Relaxed point defects in Al7C3N3 (P63mc)

Each is one defect in a periodic cell, named by the atoms that it adds and removes. Nearby atoms may have rearranged, and its site needn't be the most stable one. Unless it was free, the lattice is the bulk crystal's, which may come from another functional.

One Al vacancy (Al97C42N42), relaxed in r2SCAN:
181
Lattice="-8.0807 -2.7993 0 6.4646 -5.5985 0 0 0 31.8576" pbc="T T T"
Al -1.616 -8.393 0.096
Al -3.228 -5.601 0.096
Al -0.004 -5.601 0.096
Al 3.232 -5.599 0.104
Al -4.848 -2.8 0.104
Al -1.616 -2.799 0.104
Al 1.616 -2.799 0.104
C -1.617 -8.39 2.009
C -3.225 -5.602 2.009
C -0.006 -5.603 2.009
C 3.232 -5.598 2.022
C -4.848 -2.8 2.022
C -1.616 -2.799 2.022
C 1.616 -2.799 2.023
Al -1.616 -6.532 2.498
Al 1.607 -6.526 2.474
Al -6.474 -3.726 2.473
Al -3.232 -3.743 2.474
Al -0.001 -3.744 2.473
Al 3.243 -3.727 2.473
Al -1.607 -0.928 2.474
Al 3.233 -5.6 4.318
Al -4.848 -2.798 4.318
Al -1.618 -2.799 4.318
Al 1.616 -2.799 4.312
Al -1.615 -8.395 4.393
Al -3.231 -5.601 4.393
Al -0.003 -5.599 4.393
C 1.621 -6.533 4.608
C -6.458 -3.736 4.607
C -3.233 -3.728 4.608
C 0 -3.725 4.607
C 3.226 -3.736 4.607
C -1.62 -0.936 4.608
C -1.616 -6.532 4.651
Al 1.627 -6.525 6.604
Al -6.459 -3.742 6.602
Al -3.244 -3.726 6.604
Al 0.006 -3.723 6.602
Al 3.221 -3.732 6.602
Al -1.616 -0.946 6.604
Al -1.616 -6.532 6.709
N -3.278 -5.575 7.171
N 0.043 -5.571 7.171
N 3.243 -5.599 7.212
N -4.853 -2.79 7.212
N -1.622 -2.808 7.212
N 1.616 -2.799 7.212
N 0.002 -0.051 7.171
Al -1.615 -8.346 9.067
Al -3.188 -5.625 9.067
Al -0.045 -5.624 9.067
Al 3.235 -5.596 9.089
Al -4.852 -2.798 9.089
Al -1.616 -2.803 9.089
Al 1.616 -2.799 9.086
N -1.616 -6.532 9.406
N 1.616 -6.527 9.675
N -6.466 -3.735 9.683
N -3.237 -3.735 9.675
N 0.003 -3.732 9.683
N 3.231 -3.73 9.683
N -1.612 -0.936 9.675
Al 1.569 -6.491 11.53
Al -3.244 -3.793 11.53
Al -0.001 -3.793 11.54
Al -6.516 -3.702 11.54
Al 3.285 -3.703 11.54
Al -1.558 -0.912 11.53
C 3.267 -5.597 12.454
C -4.867 -2.77 12.454
C -1.632 -2.83 12.454
C 1.616 -2.799 12.472
C -3.356 -5.529 12.585
C 0.122 -5.526 12.585
C 0.002 -0.142 12.585
Al -0.112 -7.393 13.359
Al -1.623 -4.798 13.359
Al 4.967 -4.605 13.359
Al -3.232 -1.866 13.412
Al -4.892 -4.628 13.478
Al 1.67 -4.646 13.478
Al -0.01 -1.923 13.478
N -0.013 -7.453 15.236
N -1.62 -4.682 15.236
N 4.865 -4.66 15.236
N -4.883 -4.639 15.317
N 1.656 -4.649 15.317
N -3.232 -1.866 15.258
N -0.005 -1.909 15.317
Al -3.234 -5.598 15.899
Al 0.001 -5.597 15.899
Al 3.265 -5.592 15.913
Al -4.87 -2.774 15.913
Al -1.627 -2.831 15.913
Al 0.001 -0.001 15.899
Al 1.616 -2.799 15.963
C -3.235 -5.598 17.873
C 0.001 -5.597 17.873
C 3.244 -5.6 17.882
C -4.853 -2.789 17.882
C -1.623 -2.808 17.882
C 1.616 -2.799 17.916
C 0.001 -0.002 17.873
Al -0.006 -7.461 18.238
Al -4.845 -4.657 18.231
Al -1.617 -4.673 18.238
Al 1.622 -4.672 18.231
Al 4.855 -4.662 18.238
Al -3.232 -1.866 18.237
Al -0.009 -1.868 18.231
Al -3.236 -5.597 20.079
Al 0.003 -5.596 20.079
Al 3.237 -5.599 20.077
Al -4.851 -2.795 20.077
Al -1.618 -2.803 20.077
Al 1.616 -2.799 20.067
Al 0.001 -0.004 20.079
C -0.003 -7.463 20.469
C -4.849 -4.661 20.471
C -1.616 -4.669 20.469
C 1.62 -4.667 20.471
C 4.851 -4.664 20.469
C -3.232 -1.866 20.47
C -0.003 -1.869 20.471
Al -0.001 -7.464 22.418
Al -4.849 -4.664 22.418
Al -1.616 -4.666 22.418
Al 1.618 -4.665 22.418
Al 4.849 -4.665 22.418
Al -3.232 -1.866 22.418
Al -0.001 -1.868 22.418
N -3.233 -5.599 23.101
N 0 -5.598 23.101
N 3.234 -5.599 23.101
N -4.849 -2.798 23.101
N -1.617 -2.8 23.101
N 1.616 -2.799 23.101
N 0 0 23.101
Al -3.232 -5.598 24.936
Al 0 -5.598 24.936
Al 3.233 -5.599 24.936
Al -4.849 -2.799 24.936
Al -1.616 -2.8 24.936
Al 1.616 -2.799 24.936
Al 0 0 24.936
N 0 -7.465 25.6
N -4.849 -4.665 25.6
N -1.616 -4.665 25.6
N 1.616 -4.665 25.6
N 4.848 -4.665 25.6
N -3.232 -1.866 25.6
N 0 -1.866 25.6
Al 0.001 -7.465 27.436
Al -4.848 -4.666 27.436
Al -1.616 -4.664 27.436
Al 1.616 -4.665 27.436
Al 4.847 -4.666 27.436
Al -3.232 -1.866 27.436
Al 0 -1.866 27.436
C -3.233 -5.598 28.396
C 0.001 -5.598 28.396
C 3.232 -5.599 28.397
C -4.848 -2.799 28.397
C -1.616 -2.799 28.397
C 1.616 -2.799 28.397
C 0 -0.001 28.396
Al -1.616 -6.532 29.412
Al 1.617 -6.532 29.419
Al -6.464 -3.733 29.419
Al -3.232 -3.732 29.419
Al 0 -3.731 29.419
Al 3.232 -3.733 29.419
Al -1.617 -0.933 29.419
N -1.616 -6.532 31.216
N 1.617 -6.533 31.226
N -6.463 -3.733 31.226
N -3.232 -3.731 31.226
N 0 -3.731 31.226
N 3.231 -3.733 31.226
N -1.617 -0.933 31.226
